Relaxed surfaces of In2Ti2O7 (C2/m)

Miller indices refer to the conventional cell with roughly a = 6.6 Å, b = 9.2 Å, c = 5.3 Å, beta = 100.8°. A slab's termination, or an adsorbate's site, needn't be the most stable one. Unless it was free, the lattice is the bulk crystal's, which may come from another functional.

A (110) slab (4 In, 14 O and 4 Ti atoms), relaxed in r2SCAN:
22
Lattice="5.2084 0 0 0.6041 5.5422 0 0 0 24.3931" pbc="T T F"
O 2.271 1.918 7.385
O 4.972 4.904 7.553
In 0.811 3.21 8.043
Ti 3.448 0.804 8.242
O 4.653 1.918 9.097
O 2.474 0.126 9.595
O 1.402 3.486 10.027
Ti 2.405 4.705 10.949
In 5.213 2.293 11.175
O 0.855 0.459 11.842
O 3.901 3.958 11.755
O 3.75 1.411 12.551
O 1.308 3.454 12.638
In 5.204 5.119 13.218
Ti 2.803 2.707 13.444
O 3.806 3.926 14.366
O 2.13 1.744 14.798
O 5.764 5.494 15.296
Ti 1.157 1.066 16.151
In 4.397 4.202 16.351
O 5.445 2.509 16.841
O 2.938 5.494 17.008

A (111) slab (6 In, 21 O and 6 Ti atoms), relaxed in r2SCAN:
33
Lattice="5.5751 0 0 1.2294 7.9366 0 0 0 23.8483" pbc="T T F"
O 3.976 1.095 7.444
O 4.09 4.51 7.756
O 1.604 6.015 7.924
In 5.163 2.758 8.095
Ti 6.188 7.532 8.201
O 1.547 3.206 8.521
Ti 2.63 4.715 8.74
O 0.6 0.744 8.803
In 2.541 1.23 9.18
O 4.938 7.246 9.438
O 3.85 2.767 9.773
O 2.928 5.248 10.575
O 2.185 0.573 11.223
In 4.488 6.642 11.415
Ti 4.241 3.329 11.484
O 5.428 4.711 11.601
O 5.293 1.951 11.924
O 6.387 7.128 12.248
Ti 0.77 0.573 12.364
In 1.752 5.197 12.433
O 2.825 3.329 12.626
O 3.312 6.59 13.273
O 1.161 1.135 14.075
O 1.303 4.592 14.411
In 2.47 2.672 14.668
O 4.411 3.158 15.045
Ti 3.611 7.123 15.108
O 3.464 0.696 15.327
Ti 5.627 4.306 15.647
In 5.423 1.143 15.753
O 4.636 5.824 15.925
O 2.15 7.329 16.092
O 1.034 2.807 16.405

A (20-1) slab (16 In, 56 O and 16 Ti atoms), relaxed in r2SCAN with the first 34 atoms held:
88
Lattice="7.2053 0 0 -3.0075 14.0933 0 0 0 26.5645" pbc="T T F"
O 5.125 1.683 11.411
O 3.621 8.73 11.411
Ti 3.667 2.863 11.5
Ti 2.163 9.91 11.5
In 0.047 2.157 11.799
In 3.602 6.55 11.799
In -1.457 9.204 11.799
In 2.098 13.597 11.799
Ti -0.018 5.844 12.098
Ti -1.522 12.891 12.098
O -1.476 7.024 12.187
O -2.98 14.071 12.187
O -0.307 4.097 12.565
O 1.63 6.492 12.565
O -1.811 11.144 12.565
O 0.126 13.538 12.565
O 3.489 3.007 13.282
O 1.985 10.054 13.282
O 0.079 1.917 13.999
O 3.843 6.569 13.999
O -1.425 8.963 13.999
O 2.34 13.616 13.999
O -0.256 6.037 14.377
O -1.759 13.083 14.377
Ti 6.995 0.17 14.466
Ti 5.492 7.217 14.466
In -0.275 3.857 14.765
In 1.872 6.511 14.765
In -1.779 10.904 14.765
In 0.368 13.557 14.765
Ti 3.31 3.151 15.064
Ti 1.807 10.198 15.064
O 1.852 4.331 15.153
O 0.349 11.378 15.153
O 5.658 1.198 7.35
O 5.797 5.109 8.146
O 0.494 7.378 8.099
O 4.342 11.996 8.125
O 1.977 0.256 8.172
O 1.782 4.418 8.309
O 0.348 11.372 8.292
Ti 0.256 5.635 8.534
Ti -1.232 12.634 8.544
In 3.871 4.766 8.834
In 0.308 9.296 8.799
In 2.4 11.974 8.81
Ti 5.404 1.456 8.946
In 1.755 2.208 8.879
O 2.467 9.682 9.049
O 3.846 2.672 9.169
Ti 3.832 8.56 9.428
O 3.544 6.821 9.454
O -1.709 9.173 9.486
O -0.172 2.213 9.622
O 2.018 13.802 9.65
O 0.225 5.71 10.353
O -1.278 12.626 10.353
O 3.904 4.654 11.023
O 0.51 9.296 10.978
O 2.481 11.59 11.016
O 2.041 2.198 11.102
O 2.993 1.471 15.548
O 1.569 8.407 15.541
O 3.432 10.863 15.463
O 4.964 3.765 15.587
O 6.752 0.435 16.212
O 5.249 7.351 16.211
O -1.559 10.848 16.942
O 0.448 13.352 16.915
O -0.022 3.888 17.078
Ti 1.642 4.501 17.137
O 1.93 6.24 17.11
O 1.628 10.389 17.396
O 3.006 3.379 17.515
Ti 0.069 11.605 17.618
In 1.603 8.295 17.731
In 3.718 10.853 17.685
In 3.074 1.087 17.755
In 5.166 3.765 17.766
Ti 6.705 0.427 18.021
Ti 5.217 7.426 18.031
O 5.126 1.689 18.273
O 3.692 8.643 18.256
O 1.132 1.065 18.44
O -0.323 7.952 18.419
O 3.497 12.805 18.393
O 4.98 5.683 18.466
O -0.185 11.863 19.214

A (010) slab (6 In, 21 O and 6 Ti atoms), relaxed in r2SCAN:
33
Lattice="5.2084 0 0 1.2081 6.3798 0 0 0 27.1774" pbc="T T F"
O 1.371 1.44 7.377
O 5.046 4.939 7.377
In 0 0 7.57
O 3.208 3.19 8.717
Ti 2.329 1.627 8.931
Ti 4.087 4.753 8.931
O 3.852 0.544 9.147
O 2.564 5.836 9.147
O 1.358 1.772 10.481
O 5.059 4.608 10.481
In 0 0 10.784
In 0.604 3.19 11.861
O 4.445 1.478 12.069
O 1.971 4.901 12.069
O 2.604 0 13.589
Ti 3.437 1.596 13.589
O 1.941 2.73 13.589
O 4.476 3.65 13.589
Ti 2.979 4.784 13.589
O 4.445 1.478 15.108
O 1.971 4.901 15.108
In 0.604 3.19 15.317
In 0 0 16.394
O 1.358 1.772 16.696
O 5.059 4.608 16.696
O 3.852 0.544 18.03
O 2.564 5.836 18.03
Ti 2.329 1.627 18.246
Ti 4.087 4.753 18.246
O 3.208 3.19 18.461
In 0 0 19.608
O 1.371 1.44 19.8
O 5.046 4.939 19.8
